Relaxed structures from a DFT study of these cases:
- bis(ethylcyclopentadienyl)ruthenium adsorbed on a full inhibitor layer of ethanol (bound by EtOH → C2H5O* + ½ H2; 5.7 per nm²) on bare Ru(0001)
- the reaction Ru(EtCp)2 → C14H17Ru* + H* (by C-H scission; Ru(EtCp)2 = bis(ethylcyclopentadienyl)ruthenium) at a full inhibitor layer of ethanol (bound by EtOH → C2H5O* + ½ H2; 5.7 per nm²) on bare Ru(0001)
- the reaction [C2H5O]* + Ru(EtCp)2 → EtCp* + [C2H5O]Ru(EtCp) (Ru(EtCp)2 = bis(ethylcyclopentadienyl)ruthenium) at a full inhibitor layer of ethanol (bound by EtOH → C2H5O* + ½ H2; 5.7 per nm²) on bare Ru(0001)
- bis(ethylcyclopentadienyl)ruthenium adsorbed on a full inhibitor layer of ethanol (bound by EtOH → C2H5O* + ½ H2; 5.7 per nm²), less one molecule per cell, on bare Ru(0001)
- the reaction Ru(EtCp)2 → C14H17Ru* + H* (by C-H scission; Ru(EtCp)2 = bis(ethylcyclopentadienyl)ruthenium) at a full inhibitor layer of ethanol (bound by EtOH → C2H5O* + ½ H2; 5.7 per nm²), less one molecule per cell, on bare Ru(0001)
- the reaction [C2H5O]* + Ru(EtCp)2 → EtCp* + [C2H5O]Ru(EtCp) (Ru(EtCp)2 = bis(ethylcyclopentadienyl)ruthenium) at a full inhibitor layer of ethanol (bound by EtOH → C2H5O* + ½ H2; 5.7 per nm²), less one molecule per cell, on bare Ru(0001)

They can include metastable forms and reference structures, such as a clean host or a free molecule. Learned potentials proposed many of the starting structures, and made any amorphous part.

A slab (C30H58O8Ru101), relaxed in r2SCAN+rVV10 with the first 50 atoms held:
197
Lattice="13.485 0 0 -6.7425 11.6784 0 0 0 30" pbc="T T F"
Ru 0 1.557 6
Ru 2.697 1.557 6
Ru 5.394 1.557 6
Ru 8.091 1.557 6
Ru 10.788 1.557 6
Ru -1.349 3.893 6
Ru 1.348 3.893 6
Ru 4.045 3.893 6
Ru 6.742 3.893 6
Ru 9.439 3.893 6
Ru -2.697 6.229 6
Ru 0 6.229 6
Ru 2.697 6.229 6
Ru 5.394 6.229 6
Ru 8.091 6.229 6
Ru -4.046 8.564 6
Ru -1.349 8.564 6
Ru 1.348 8.564 6
Ru 4.045 8.564 6
Ru 6.742 8.564 6
Ru -5.394 10.9 6
Ru -2.697 10.9 6
Ru 0 10.9 6
Ru 2.697 10.9 6
Ru 5.394 10.9 6
Ru 1.348 0.779 8.126
Ru 4.045 0.779 8.126
Ru 6.742 0.779 8.126
Ru 9.439 0.779 8.126
Ru 12.136 0.779 8.126
Ru 0 3.114 8.126
Ru 2.697 3.114 8.126
Ru 5.394 3.114 8.126
Ru 8.091 3.114 8.126
Ru 10.788 3.114 8.126
Ru -1.349 5.45 8.126
Ru 1.348 5.45 8.126
Ru 4.045 5.45 8.126
Ru 6.742 5.45 8.126
Ru 9.439 5.45 8.126
Ru -2.697 7.786 8.126
Ru 0 7.786 8.126
Ru 2.697 7.786 8.126
Ru 5.394 7.786 8.126
Ru 8.091 7.786 8.126
Ru -4.046 10.121 8.126
Ru -1.349 10.121 8.126
Ru 1.348 10.121 8.126
Ru 4.045 10.121 8.126
Ru 6.742 10.121 8.126
Ru 0.021 1.551 10.239
Ru 2.683 1.55 10.242
Ru 10.776 1.555 10.248
Ru -1.353 3.905 10.248
Ru 4.054 3.905 10.242
Ru 0.004 6.227 10.226
Ru 8.095 6.237 10.244
Ru -4.056 8.556 10.239
Ru -1.33 8.564 10.248
Ru -0.005 10.898 10.246
Ru 2.717 10.887 10.247
Ru 5.405 1.554 10.253
Ru 8.088 1.569 10.259
Ru 1.354 3.902 10.279
Ru 6.737 3.885 10.253
Ru 9.439 3.888 10.254
Ru -2.697 6.215 10.277
Ru 2.7 6.221 10.271
Ru 5.39 6.227 10.268
Ru 1.344 8.564 10.266
Ru 4.054 8.576 10.257
Ru 6.744 8.558 10.26
Ru -5.39 10.908 10.267
Ru -2.693 10.906 10.25
Ru 5.386 10.888 10.272
Ru 6.777 0.749 12.313
Ru 4.048 0.823 12.296
Ru 9.397 0.766 12.302
Ru 12.116 0.822 12.272
Ru -0.021 3.086 12.289
Ru 2.742 3.108 12.294
Ru 5.351 3.097 12.315
Ru 10.837 3.094 12.311
Ru 8.09 3.152 12.319
Ru 6.772 5.448 12.319
Ru 9.419 5.429 12.308
Ru -1.33 5.469 12.312
Ru 1.347 5.458 12.332
Ru 4.039 5.473 12.302
Ru 5.415 7.746 12.298
Ru -2.72 7.814 12.29
Ru 0.018 7.757 12.319
Ru 2.733 7.783 12.303
Ru 8.067 7.783 12.295
Ru -4.01 10.082 12.29
Ru -1.382 10.088 12.311
Ru 1.323 10.147 12.291
Ru 6.765 10.094 12.303
Ru 1.34 0.743 12.359
Ru 4.054 10.095 12.369
O -1.323 2.359 13.849
O -0.048 6.209 13.847
O 3.999 2.373 13.877
O 8.094 4.687 13.867
O -2.682 9.324 13.854
O 1.335 11.643 13.857
H 7.212 10.279 14.297
O 1.29 0.534 14.354
H 2.926 8.264 14.357
O 4.039 10.035 14.369
H 5.348 7.681 14.714
H 6.084 11.601 14.715
C -6.356 11.287 14.847
C 3.59 8.904 15.023
H 3.16 4.651 15.1
H 6.4 1.399 15.265
H 10.025 2.048 15.308
C -1.366 2.419 15.27
C 3.773 2.592 15.271
H 4.907 4.421 15.278
C 8.172 4.805 15.282
C -0.185 6.163 15.266
H 9.367 6.585 15.268
H 7.621 6.886 15.321
C -2.635 9.395 15.273
H -1.64 11.287 15.3
C 1.192 11.584 15.273
H -3.405 11.4 15.357
H 11 0.592 15.514
H 2.768 2.221 15.496
H -1.225 6.421 15.508
C 4.711 8.027 15.545
H 0.646 8.123 15.533
H 0.544 10.728 15.505
H -0.416 2.022 15.646
H 8.003 2.032 15.613
H -1.428 3.477 15.55
C 3.928 4.057 15.609
H 8.99 4.159 15.622
H 0 5.13 15.58
H -1.765 8.816 15.608
H 7.236 4.424 15.708
C 8.42 6.237 15.694
H 1.812 6.805 15.721
H -3.54 8.912 15.662
C -2.542 10.834 15.718
H 2.181 11.392 15.699
C 7.335 1.19 15.793
C 10.926 1.65 15.781
H 4.495 1.988 15.83
H 2.916 9.191 15.85
C 0.785 7.111 15.926
H 4.32 7.139 16.05
H 5.344 8.584 16.238
C -6.097 10.973 16.313
H -5.177 10.403 16.45
H 3.841 4.211 16.688
H 6.555 10.408 16.737
H 8.466 6.316 16.784
H -2.501 10.9 16.81
H 0.746 0.233 16.865
H 7.131 1.117 16.865
H 10.832 1.752 16.866
H 0.632 7.126 17.008
H 10.82 4.446 17.071
H -2.659 7.495 17.466
H 1.299 2.901 17.576
H 0.032 4.125 17.64
H 1.73 4.59 17.83
H 8.78 2.897 17.937
H -0.661 1.537 18.12
C 0.991 3.825 18.071
C 10.384 4.461 18.06
H -0.831 6.058 18.428
H -1.48 8.462 18.361
C 9.301 3.645 18.516
C -2.244 7.687 18.457
C -1.664 6.4 19.048
C -0.916 1.761 19.144
C -2.693 5.32 19.131
H -3.051 8.076 19.082
H 10.9 0.325 19.558
C 0.854 3.639 19.577
Ru 11.075 3.239 19.72
C 11.546 1.118 19.906
C 9.035 3.994 19.876
C -0.292 2.757 19.963
H 1.784 3.216 19.978
H -1.256 6.593 20.044
H 0.728 4.611 20.065
C 9.951 5.025 20.252
H 8.281 3.552 20.509
C 11.528 1.712 21.205
C -0.944 2.721 21.238
H 10.01 5.502 21.22
H 10.865 1.451 22.016
H -0.709 3.357 22.079

A slab (C30H58O8Ru101), relaxed in r2SCAN+rVV10 with the first 50 atoms held:
197
Lattice="13.485 0 0 -6.7425 11.6784 0 0 0 30" pbc="T T F"
Ru 0 1.557 6
Ru 2.697 1.557 6
Ru 5.394 1.557 6
Ru 8.091 1.557 6
Ru 10.788 1.557 6
Ru -1.349 3.893 6
Ru 1.348 3.893 6
Ru 4.045 3.893 6
Ru 6.742 3.893 6
Ru 9.439 3.893 6
Ru -2.697 6.229 6
Ru 0 6.229 6
Ru 2.697 6.229 6
Ru 5.394 6.229 6
Ru 8.091 6.229 6
Ru -4.046 8.564 6
Ru -1.349 8.564 6
Ru 1.348 8.564 6
Ru 4.045 8.564 6
Ru 6.742 8.564 6
Ru -5.394 10.9 6
Ru -2.697 10.9 6
Ru 0 10.9 6
Ru 2.697 10.9 6
Ru 5.394 10.9 6
Ru 1.348 0.779 8.126
Ru 4.045 0.779 8.126
Ru 6.742 0.779 8.126
Ru 9.439 0.779 8.126
Ru 12.136 0.779 8.126
Ru 0 3.114 8.126
Ru 2.697 3.114 8.126
Ru 5.394 3.114 8.126
Ru 8.091 3.114 8.126
Ru 10.788 3.114 8.126
Ru -1.349 5.45 8.126
Ru 1.348 5.45 8.126
Ru 4.045 5.45 8.126
Ru 6.742 5.45 8.126
Ru 9.439 5.45 8.126
Ru -2.697 7.786 8.126
Ru 0 7.786 8.126
Ru 2.697 7.786 8.126
Ru 5.394 7.786 8.126
Ru 8.091 7.786 8.126
Ru -4.046 10.121 8.126
Ru -1.349 10.121 8.126
Ru 1.348 10.121 8.126
Ru 4.045 10.121 8.126
Ru 6.742 10.121 8.126
Ru 0.019 1.546 10.244
Ru 2.68 1.552 10.249
Ru -1.354 3.908 10.247
Ru 4.051 3.903 10.245
Ru 0.002 6.227 10.223
Ru 8.092 6.239 10.243
Ru -4.057 8.558 10.242
Ru -1.331 8.566 10.247
Ru 4.043 8.564 10.243
Ru 6.748 8.552 10.247
Ru -0.003 10.898 10.247
Ru 2.704 10.896 10.246
Ru 5.408 1.554 10.258
Ru 8.089 1.57 10.261
Ru 10.777 1.551 10.252
Ru 1.356 3.9 10.271
Ru 6.74 3.886 10.255
Ru 9.44 3.885 10.253
Ru -2.694 6.217 10.277
Ru 2.705 6.22 10.26
Ru 5.393 6.221 10.276
Ru 1.343 8.567 10.261
Ru -5.394 10.911 10.296
Ru -2.692 10.906 10.254
Ru 5.387 10.902 10.255
Ru 6.782 0.75 12.32
Ru 9.407 0.747 12.313
Ru 4.055 0.826 12.297
Ru 12.121 0.816 12.298
Ru -0.026 3.092 12.278
Ru 2.741 3.121 12.302
Ru 5.356 3.097 12.315
Ru 10.837 3.09 12.309
Ru 8.091 3.158 12.323
Ru 6.773 5.448 12.314
Ru 9.42 5.426 12.301
Ru -1.329 5.469 12.316
Ru 1.351 5.459 12.326
Ru 4.027 5.488 12.309
Ru -2.722 7.817 12.289
Ru 0.025 7.758 12.317
Ru 2.703 7.78 12.284
Ru 5.374 7.8 12.329
Ru 8.084 7.78 12.293
Ru -4.007 10.087 12.295
Ru -1.38 10.086 12.31
Ru 1.352 10.132 12.311
Ru 4.089 10.08 12.314
Ru 6.731 10.092 12.289
Ru 1.348 0.759 12.389
O -1.309 2.384 13.846
O 0 6.215 13.847
O 4.024 2.399 13.875
O 8.129 4.688 13.876
O -2.676 9.328 13.858
O 5.21 9.268 13.916
O 1.361 11.635 13.865
O 1.417 0.752 14.379
H -5.429 10.43 14.893
H 6.513 11.279 14.86
H 3.198 4.67 15.124
C -5.908 11.4 15.128
C -1.234 2.601 15.249
H 4.958 4.491 15.203
H 9.783 6.39 15.224
H 8.111 6.964 15.182
H 3.715 8.721 15.209
C 4.75 9.087 15.249
H -1.458 11.229 15.234
C 3.877 2.632 15.275
C 8.308 4.828 15.281
C 0.051 6.21 15.272
C -2.587 9.415 15.272
H -3.203 11.471 15.324
C 1.342 11.585 15.286
H -1.446 3.664 15.423
H 2.074 6.92 15.397
H 0.854 8.2 15.417
H 6.556 1.398 15.46
H 8.189 2.041 15.517
H 5.651 7.154 15.475
H 10.255 1.917 15.587
H 2.896 2.238 15.561
H -0.203 2.397 15.555
C 4.01 4.103 15.593
H 9.049 4.085 15.601
H 0.293 5.19 15.591
C 8.78 6.221 15.628
H -0.952 6.463 15.643
H -1.75 8.782 15.594
H 0.702 10.746 15.587
H 2.361 11.376 15.632
H -3.513 9.006 15.696
H 4.741 10.068 15.742
C -2.379 10.851 15.685
H 11.49 0.671 15.8
C 7.562 1.209 15.841
H 4.648 2.053 15.796
H 7.355 4.594 15.772
C 1.084 7.192 15.774
C 11.259 1.725 15.972
C 5.638 8.118 15.993
H 6.661 8.499 16.041
C -5.793 11.673 16.62
H 3.98 4.266 16.674
H 8.796 6.361 16.712
H -2.308 10.94 16.773
H 1.993 0.087 16.927
H 0.438 0.923 16.876
H 7.532 1.185 16.934
H 1.11 7.194 16.867
H 11.271 1.926 17.048
H 5.273 7.968 17.012
H -2.395 4.513 17.166
H -6.252 10.861 17.192
H -2.64 7.73 17.503
H 1.351 2.93 17.832
H 0.107 4.178 17.762
H 1.818 4.627 17.858
H 9.048 2.958 18.002
C 10.588 4.58 18.12
C 1.069 3.916 18.209
H -0.763 6.317 18.429
H -1.453 8.705 18.378
C -2.207 7.921 18.486
C 9.503 3.762 18.56
H -0.508 1.566 18.673
C -2.602 5.538 19.142
C -1.598 6.64 19.058
H -3.003 8.298 19.131
C -0.784 1.98 19.63
C 0.966 3.927 19.73
Ru 11.192 3.533 19.933
C 9.115 4.212 19.857
H 0.854 4.954 20.089
H -1.186 6.834 20.052
H 1.903 3.554 20.161
C 9.962 5.305 20.214
H 11.057 0.617 20.298
C -0.173 3.113 20.259
C 11.684 1.474 20.493
H 8.317 3.805 20.458
H 9.915 5.872 21.132
C -0.825 3.293 21.52
C 11.657 2.286 21.665
H -0.586 4.058 22.244
H 11.006 2.155 22.514

A slab (C16H40O8Ru100), relaxed in r2SCAN+rVV10 with the first 50 atoms held:
164
Lattice="13.485 0 0 -6.7425 11.6784 0 0 0 25" pbc="T T F"
Ru 0 1.557 6
Ru 2.697 1.557 6
Ru 5.394 1.557 6
Ru 8.091 1.557 6
Ru 10.788 1.557 6
Ru -1.349 3.893 6
Ru 1.348 3.893 6
Ru 4.045 3.893 6
Ru 6.742 3.893 6
Ru 9.439 3.893 6
Ru -2.697 6.229 6
Ru 0 6.229 6
Ru 2.697 6.229 6
Ru 5.394 6.229 6
Ru 8.091 6.229 6
Ru -4.046 8.564 6
Ru -1.349 8.564 6
Ru 1.348 8.564 6
Ru 4.045 8.564 6
Ru 6.742 8.564 6
Ru -5.394 10.9 6
Ru -2.697 10.9 6
Ru 0 10.9 6
Ru 2.697 10.9 6
Ru 5.394 10.9 6
Ru 1.348 0.779 8.126
Ru 4.045 0.779 8.126
Ru 6.742 0.779 8.126
Ru 9.439 0.779 8.126
Ru 12.136 0.779 8.126
Ru 0 3.114 8.126
Ru 2.697 3.114 8.126
Ru 5.394 3.114 8.126
Ru 8.091 3.114 8.126
Ru 10.788 3.114 8.126
Ru -1.349 5.45 8.126
Ru 1.348 5.45 8.126
Ru 4.045 5.45 8.126
Ru 6.742 5.45 8.126
Ru 9.439 5.45 8.126
Ru -2.697 7.786 8.126
Ru 0 7.786 8.126
Ru 2.697 7.786 8.126
Ru 5.394 7.786 8.126
Ru 8.091 7.786 8.126
Ru -4.046 10.121 8.126
Ru -1.349 10.121 8.126
Ru 1.348 10.121 8.126
Ru 4.045 10.121 8.126
Ru 6.742 10.121 8.126
Ru 0.018 1.545 10.245
Ru 2.68 1.551 10.249
Ru -1.354 3.908 10.247
Ru 4.052 3.903 10.245
Ru 0.002 6.227 10.222
Ru 8.092 6.239 10.243
Ru -4.057 8.558 10.242
Ru -1.331 8.566 10.248
Ru 4.043 8.563 10.243
Ru 6.748 8.553 10.246
Ru -0.004 10.897 10.248
Ru 2.704 10.895 10.246
Ru 5.407 1.553 10.258
Ru 8.089 1.57 10.261
Ru 10.777 1.551 10.252
Ru 1.356 3.899 10.271
Ru 6.74 3.886 10.255
Ru 9.439 3.885 10.252
Ru -2.694 6.216 10.277
Ru 2.706 6.22 10.259
Ru 5.394 6.22 10.277
Ru 1.343 8.567 10.26
Ru -5.393 10.911 10.298
Ru -2.693 10.905 10.255
Ru 5.387 10.903 10.256
Ru 6.782 0.749 12.319
Ru 9.407 0.746 12.312
Ru 4.055 0.826 12.298
Ru 12.119 0.817 12.299
Ru -0.028 3.093 12.278
Ru 2.742 3.121 12.301
Ru 5.356 3.099 12.316
Ru 10.837 3.09 12.308
Ru 8.092 3.157 12.322
Ru 6.774 5.449 12.315
Ru 9.419 5.425 12.3
Ru -1.328 5.47 12.315
Ru 1.353 5.457 12.324
Ru 4.027 5.488 12.308
Ru -2.722 7.816 12.29
Ru 0.025 7.757 12.316
Ru 2.704 7.78 12.283
Ru 5.375 7.801 12.328
Ru 8.084 7.78 12.292
Ru -4.006 10.086 12.298
Ru -1.381 10.084 12.312
Ru 1.352 10.132 12.311
Ru 4.088 10.08 12.314
Ru 6.731 10.092 12.291
Ru 1.345 0.761 12.391
O -1.319 2.398 13.85
O 0.014 6.214 13.845
O 4.023 2.394 13.875
O 8.138 4.687 13.882
O -2.678 9.316 13.866
O 5.22 9.273 13.912
O 1.356 11.634 13.863
O 1.403 0.771 14.38
H -5.477 10.456 14.905
H 6.482 11.333 14.88
H 3.157 4.642 15.078
C -5.936 11.436 15.142
H -3.653 6.359 15.18
H 8.173 6.968 15.21
H 3.739 8.725 15.22
C 4.773 9.093 15.249
H -1.472 11.22 15.235
C -1.267 2.63 15.252
C 3.843 2.613 15.274
H 4.908 4.485 15.288
C 8.329 4.826 15.284
C 0.092 6.228 15.27
H 2.122 6.923 15.334
C -2.603 9.407 15.282
H -3.217 11.463 15.321
C 1.325 11.601 15.285
H 6.535 1.411 15.438
H -1.509 3.687 15.423
H 0.912 8.212 15.372
H 8.167 2.059 15.46
H 2.864 2.199 15.533
H 5.681 7.163 15.466
H 10.234 1.906 15.581
H -0.236 2.447 15.571
C 3.94 4.084 15.604
H 9.053 4.066 15.604
H 0.328 5.209 15.599
C 8.843 6.207 15.622
H -1.772 8.772 15.617
H 0.682 10.767 15.591
H 2.341 11.395 15.64
H -0.901 6.495 15.654
C 1.144 7.206 15.735
H -3.535 9.004 15.699
H 4.767 10.074 15.742
C -2.394 10.845 15.687
H 11.491 0.683 15.796
C 7.545 1.236 15.814
H 4.614 2.045 15.807
H 7.373 4.62 15.78
C 11.239 1.732 15.967
C 5.67 8.126 15.985
H 6.692 8.51 16.025
C 0.94 0.028 16.633
H 3.825 4.242 16.68
H 8.904 6.342 16.705
H 1.199 7.22 16.827
H -2.323 10.942 16.774
H 1.989 0.113 16.922
H 0.435 0.953 16.915
H 7.528 1.243 16.907
H 11.245 1.925 17.043
H 5.313 7.975 17.007
H -6.251 10.888 17.203

A slab (C16H40O8Ru100), relaxed in r2SCAN+rVV10 with the first 50 atoms held:
164
Lattice="13.485 0 0 -6.7425 11.6784 0 0 0 25" pbc="T T F"
Ru 0 1.557 6
Ru 2.697 1.557 6
Ru 5.394 1.557 6
Ru 8.091 1.557 6
Ru 10.788 1.557 6
Ru -1.349 3.893 6
Ru 1.348 3.893 6
Ru 4.045 3.893 6
Ru 6.742 3.893 6
Ru 9.439 3.893 6
Ru -2.697 6.229 6
Ru 0 6.229 6
Ru 2.697 6.229 6
Ru 5.394 6.229 6
Ru 8.091 6.229 6
Ru -4.046 8.564 6
Ru -1.349 8.564 6
Ru 1.348 8.564 6
Ru 4.045 8.564 6
Ru 6.742 8.564 6
Ru -5.394 10.9 6
Ru -2.697 10.9 6
Ru 0 10.9 6
Ru 2.697 10.9 6
Ru 5.394 10.9 6
Ru 1.348 0.779 8.126
Ru 4.045 0.779 8.126
Ru 6.742 0.779 8.126
Ru 9.439 0.779 8.126
Ru 12.136 0.779 8.126
Ru 0 3.114 8.126
Ru 2.697 3.114 8.126
Ru 5.394 3.114 8.126
Ru 8.091 3.114 8.126
Ru 10.788 3.114 8.126
Ru -1.349 5.45 8.126
Ru 1.348 5.45 8.126
Ru 4.045 5.45 8.126
Ru 6.742 5.45 8.126
Ru 9.439 5.45 8.126
Ru -2.697 7.786 8.126
Ru 0 7.786 8.126
Ru 2.697 7.786 8.126
Ru 5.394 7.786 8.126
Ru 8.091 7.786 8.126
Ru -4.046 10.121 8.126
Ru -1.349 10.121 8.126
Ru 1.348 10.121 8.126
Ru 4.045 10.121 8.126
Ru 6.742 10.121 8.126
Ru 8.086 1.573 10.25
Ru 4.047 3.903 10.248
Ru 0.006 6.23 10.223
Ru 8.099 6.227 10.248
Ru -4.058 8.558 10.233
Ru -1.337 8.571 10.235
Ru 1.349 8.561 10.248
Ru 4.049 8.567 10.233
Ru -5.399 10.904 10.248
Ru -0.015 10.902 10.249
Ru 2.717 10.899 10.237
Ru 0.02 1.568 10.252
Ru 2.683 1.558 10.255
Ru 5.398 1.557 10.252
Ru 10.776 1.567 10.258
Ru -1.346 3.901 10.262
Ru 1.354 3.899 10.289
Ru 6.75 3.884 10.268
Ru 9.431 3.886 10.263
Ru -2.704 6.213 10.274
Ru 2.698 6.225 10.266
Ru 5.393 6.225 10.264
Ru 6.746 8.566 10.255
Ru -2.699 10.911 10.253
Ru 5.391 10.89 10.279
Ru 1.312 0.719 12.343
Ru 6.762 0.745 12.311
Ru 9.411 0.743 12.3
Ru 4.049 0.827 12.31
Ru 12.106 0.775 12.265
Ru -0.042 3.093 12.324
Ru 2.719 3.099 12.314
Ru 5.35 3.12 12.309
Ru 10.845 3.122 12.323
Ru -1.327 5.5 12.301
Ru 1.347 5.49 12.339
Ru 4.053 5.472 12.3
Ru 6.731 5.468 12.284
Ru 9.44 5.462 12.305
Ru 8.078 7.738 12.296
Ru -2.73 7.812 12.292
Ru 0.018 7.756 12.28
Ru 2.767 7.827 12.328
Ru 5.443 7.753 12.296
Ru -4.009 10.087 12.281
Ru -1.384 10.099 12.312
Ru 4.028 10.063 12.338
Ru 6.789 10.14 12.333
Ru 1.32 10.167 12.257
Ru 8.106 3.137 12.353
O 4.037 2.34 13.878
O 0.116 6.451 13.919
O -2.747 9.278 13.855
O 1.326 11.608 13.853
O -1.322 2.757 13.979
O -5.968 11.189 14.031
O 3.341 9.007 14.068
O 8.301 3.414 14.308
H 5.192 8.069 14.419
H 12.468 0.285 14.774
H 6.33 3.815 14.762
H -1.378 4.66 14.776
C 4.318 8.519 14.965
C -1.251 3.623 15.113
H 1.222 7.755 15.05
C 6.686 11.554 15.127
C 7.206 3.286 15.176
H 2.67 4.164 15.234
C 0.312 7.157 15.157
C -3.058 9.265 15.247
H 6.918 2.225 15.256
C 3.923 2.431 15.295
H 3.319 6.659 15.316
H -0.528 7.853 15.266
H -4.12 9.011 15.349
C 1.347 11.327 15.257
H -3.338 11.372 15.303
H 0.929 1.748 15.398
H 4.39 4.533 15.401
H 1.352 10.239 15.385
H 3.467 11.532 15.44
H -0.245 3.54 15.538
H 4.732 9.369 15.521
H 3.129 1.752 15.609
H 7.167 0.05 15.693
H 9.301 1.355 15.67
H 4.863 2.084 15.735
H 10.186 3.376 15.651
C 3.601 3.845 15.713
H -2.471 8.471 15.723
H 6.466 10.637 15.689
H -1.695 10.854 15.716
C -2.755 10.618 15.836
C 9.305 0.285 15.877
C 3.755 7.475 15.898
C 0.639 0.886 16.006
C 11.167 3.28 16.12
H 1.18 5.488 16.21
C 0.408 6.245 16.357
H 1.533 0.456 16.461
H 11.288 2.261 16.491
C 7.531 3.853 16.546
H 7.846 4.894 16.453
H 4.548 7.066 16.53
H 2.983 7.904 16.541
H -0.539 5.748 16.564
H -0.025 1.229 16.802
H 3.485 3.91 16.799
H -3.011 10.653 16.898
H 9.321 0.127 16.959
H 8.332 3.292 17.03
H -2.267 3.966 16.971
H 6.646 3.812 17.188
H 0.678 6.839 17.234

A slab (C30H58O8Ru101), relaxed in r2SCAN+rVV10 with the first 50 atoms held:
197
Lattice="13.485 0 0 -6.7425 11.6784 0 0 0 30" pbc="T T F"
Ru 0 1.557 6
Ru 2.697 1.557 6
Ru 5.394 1.557 6
Ru 8.091 1.557 6
Ru 10.788 1.557 6
Ru -1.349 3.893 6
Ru 1.348 3.893 6
Ru 4.045 3.893 6
Ru 6.742 3.893 6
Ru 9.439 3.893 6
Ru -2.697 6.229 6
Ru 0 6.229 6
Ru 2.697 6.229 6
Ru 5.394 6.229 6
Ru 8.091 6.229 6
Ru -4.046 8.564 6
Ru -1.349 8.564 6
Ru 1.348 8.564 6
Ru 4.045 8.564 6
Ru 6.742 8.564 6
Ru -5.394 10.9 6
Ru -2.697 10.9 6
Ru 0 10.9 6
Ru 2.697 10.9 6
Ru 5.394 10.9 6
Ru 1.348 0.779 8.126
Ru 4.045 0.779 8.126
Ru 6.742 0.779 8.126
Ru 9.439 0.779 8.126
Ru 12.136 0.779 8.126
Ru 0 3.114 8.126
Ru 2.697 3.114 8.126
Ru 5.394 3.114 8.126
Ru 8.091 3.114 8.126
Ru 10.788 3.114 8.126
Ru -1.349 5.45 8.126
Ru 1.348 5.45 8.126
Ru 4.045 5.45 8.126
Ru 6.742 5.45 8.126
Ru 9.439 5.45 8.126
Ru -2.697 7.786 8.126
Ru 0 7.786 8.126
Ru 2.697 7.786 8.126
Ru 5.394 7.786 8.126
Ru 8.091 7.786 8.126
Ru -4.046 10.121 8.126
Ru -1.349 10.121 8.126
Ru 1.348 10.121 8.126
Ru 4.045 10.121 8.126
Ru 6.742 10.121 8.126
Ru 0.014 1.553 10.232
Ru 2.684 1.552 10.232
Ru -1.355 3.908 10.239
Ru 4.048 3.904 10.236
Ru 0 6.231 10.215
Ru 2.704 6.223 10.249
Ru -4.052 8.56 10.237
Ru -1.325 8.561 10.24
Ru -2.697 10.909 10.246
Ru -0.002 10.898 10.231
Ru 2.713 10.887 10.241
Ru 5.403 1.555 10.259
Ru 8.088 1.582 10.261
Ru 10.771 1.553 10.254
Ru 1.35 3.902 10.255
Ru 6.754 3.882 10.296
Ru 9.422 3.888 10.263
Ru -2.714 6.223 10.282
Ru 5.394 6.227 10.258
Ru 8.103 6.237 10.271
Ru 1.347 8.554 10.261
Ru 4.053 8.574 10.262
Ru 6.761 8.556 10.271
Ru -5.393 10.898 10.265
Ru 5.388 10.894 10.267
Ru 6.762 0.712 12.302
Ru 9.41 0.739 12.296
Ru 1.333 0.76 12.339
Ru 4.026 0.822 12.295
Ru 12.12 0.821 12.276
Ru -0.036 3.092 12.268
Ru 2.729 3.108 12.274
Ru 5.335 3.118 12.306
Ru 10.829 3.12 12.296
Ru 6.715 5.446 12.299
Ru 9.47 5.41 12.324
Ru -1.306 5.473 12.306
Ru 1.343 5.461 12.299
Ru 4.017 5.469 12.281
Ru 0.017 7.741 12.318
Ru -2.694 7.826 12.329
Ru 2.723 7.789 12.298
Ru 5.392 7.763 12.293
Ru -4.014 10.108 12.298
Ru -1.387 10.104 12.284
Ru 6.76 10.113 12.299
Ru 1.324 10.156 12.269
Ru 8.082 3.098 12.407
Ru 4.058 10.108 12.351
Ru 8.031 7.749 12.471
H -3.991 7.002 13.3
O -1.312 2.432 13.833
O 3.895 2.394 13.879
O 0.056 6.075 13.876
O -2.629 9.449 13.851
O 1.266 11.49 13.893
O 1.231 0.717 14.331
O 8.054 3.045 14.407
H 3.087 8.163 14.351
O 4.063 10.001 14.352
H 7.112 10.505 14.413
H 6.631 5.313 14.491
C 7.458 7.441 14.47
H 12.734 0.17 14.608
H 6.026 3.265 14.65
H 4.864 8.103 14.565
H 10.386 4.754 14.657
C 3.968 8.715 14.829
H 6.621 1.633 14.885
H 2.891 4.627 14.915
C -6.468 11.541 14.86
C 6.82 6.261 15.009
H 4.823 0.042 15.058
C 6.871 2.692 15.07
H 1.137 9.832 15.113
C -1.24 2.601 15.248
H 0.775 4.718 15.237
C 0.283 5.696 15.242
C 0.989 10.916 15.184
H -3.658 11.508 15.241
C 3.563 2.616 15.252
H -2.181 7.196 15.26
C -2.533 9.674 15.254
H 2.579 2.168 15.42
H -0.067 11.094 15.403
H 10.172 2.178 15.479
H -1.324 3.667 15.461
H 4.56 4.529 15.48
H 2.1 6.801 15.491
H -0.247 2.266 15.561
C 3.566 4.09 15.589
C 10.305 5.243 15.624
C 7.585 8.322 15.603
H -1.56 9.29 15.588
H 8.081 9.275 15.576
C -2.686 11.135 15.574
H 11.216 0.773 15.711
H -0.685 5.59 15.729
H -3.316 9.075 15.723
C 11.124 1.842 15.899
H 4.294 2.077 15.861
C -2.704 6.55 15.95
C 1.115 6.728 15.949
H 0.632 7.707 15.895
H 2.901 11.211 16.083
H 8.555 0.913 16.217
Ru 8.626 6.51 16.164
C 1.87 11.508 16.249
C 3.772 8.668 16.336
C 6.471 6.472 16.384
C -6.35 11.433 16.371
C 6.903 2.954 16.57
H 3.23 4.243 16.619
H 2.772 8.996 16.618
H 3.934 7.658 16.715
H -5.377 11.045 16.678
H -2.587 11.303 16.652
H 0.267 0.74 16.823
H 9.239 3.728 16.848
H 7.108 4.003 16.773
C 9.693 4.698 16.783
C 6.966 7.758 16.771
H 4.499 9.335 16.8
H 6.356 10.775 16.757
H 11.114 2.012 16.979
H 5.933 2.694 17.003
H 5.943 5.779 17.022
H 1.24 6.458 17.002
H 7.656 2.354 17.081
H 1.547 11.164 17.236
C -3.003 6.815 17.329
H -2.985 8.923 17.735
C 9.792 5.662 17.826
H -1.484 8.098 18.07
C 6.861 8.382 18.13
H 6.071 9.141 18.132
C -2.574 7.999 18.15
H 7.79 8.925 18.336
H 9.427 5.535 18.834
H 5.585 6.934 19.121
H 7.309 6.579 19.246
C 6.572 7.385 19.245
C -2.963 7.901 19.619
H -4.046 7.82 19.736
H -2.511 7.027 20.092
H 6.591 7.875 20.219
H -2.633 8.786 20.164
